Crystal record: CsCaIrH6 (F-43m)

CsCaIrH6 was modelled from CsBaIrH6 (F-43m; itself a constructed crystal) by replacing Ba by Ca.

r2SCAN: meta-GGA DFT (our DFT code), gave the structure
HSE06: hybrid DFT (our DFT code), at the r2SCAN geometry
PBEsol: plane-wave DFT (our DFT code), relaxed for itself

Computing times, on virtual CPUs of a shared AMD EPYC server
Method | k-points | One run
r2SCAN (our DFT code) | 6×6×6 | 23 s on 1 CPU
PBEsol (our DFT code) | 6×6×6 | 18 s on 1 CPU
r2SCAN+SOC (our DFT code) | 6×6×6 | 36 s on 1 CPU
DD-r2SCANH (VASP) | 3×3×3 | not given
HSE06 (our DFT code) | 3×3×3 | 28 s on 1 CPU
RPA@r2SCAN (VASP) | n/a | not given
One run is the wall time to compute the 9-atom cell from scratch, at fixed geometry with those k-points, plus any analysis of its bands, orbitals and charges, which differs between methods. One run of DD-r2SCANH (VASP) leaves out the run for its permittivity. Semilocal runs correct the energies, forces and stresses of HSE06 (our DFT code) for a coarse k-mesh, and a single run's time leaves them out. The RPA's time for a cell covers about twenty starts of its program, on the primitive cell and several k-meshes, which count as one run.

A machine-learned potential finds that this structure, once disturbed, distorts and gains at least 114 meV per atom. Spin-orbit coupling is left out of the properties listed below, though the crystal holds Ir. The HSE06 k-mesh is coarse, which can put its gap about 0.05 eV off.

The crystal is cubic (F-43m). Its primitive cell in JSON:
{"lattice_angstrom": [[0.0, 4.0184, 4.0184], [4.0184, 0.0, 4.0184], [4.0184, 4.0184, 0.0]], "species": ["H", "H", "H", "H", "H", "H", "Cs", "Ca", "Ir"], "fractional": [[0.9586, 0.5414, 0.5414], [0.9586, 0.9586, 0.5414], [0.5414, 0.9586, 0.9586], [0.5414, 0.5414, 0.9586], [0.5414, 0.9586, 0.5414], [0.9586, 0.5414, 0.9586], [0.0, 0.0, 0.0], [0.5, 0.5, 0.5], [0.75, 0.75, 0.75]]}

Method | Band gap (eV) | Formation energy (eV/atom) | Volume per atom (Å³) | Harmonic-mean electron mass (m_e)
r2SCAN | 3.22 | −0.453 | 14.42 | 0.951
HSE06 | 4.15 | n/a | n/a | 0.923
PBEsol | 2.78 | −0.419 | 13.93 | 0.983

In r2SCAN the gap is nearly direct; the valence edge is mainly Ir d. AK13 in the program VASP disagrees on the harmonic-mean electron mass, giving 1.985 m_e. The hybrid DD-r2SCANH in the program VASP disagrees on the band gap, giving 5.38 eV.

At 0 K, r2SCAN finds no imaginary vibration at the zone centre, though PBEsol finds it unstable against strain. The RPA's numerical error is about 5 meV per atom in a crystal with a clear gap and 15 in one without, or at times three times that, so it doesn't resolve smaller differences. In RPA@r2SCAN (VASP), at the r2SCAN geometry, this crystal's formation energy from the elements is −0.375 eV/atom.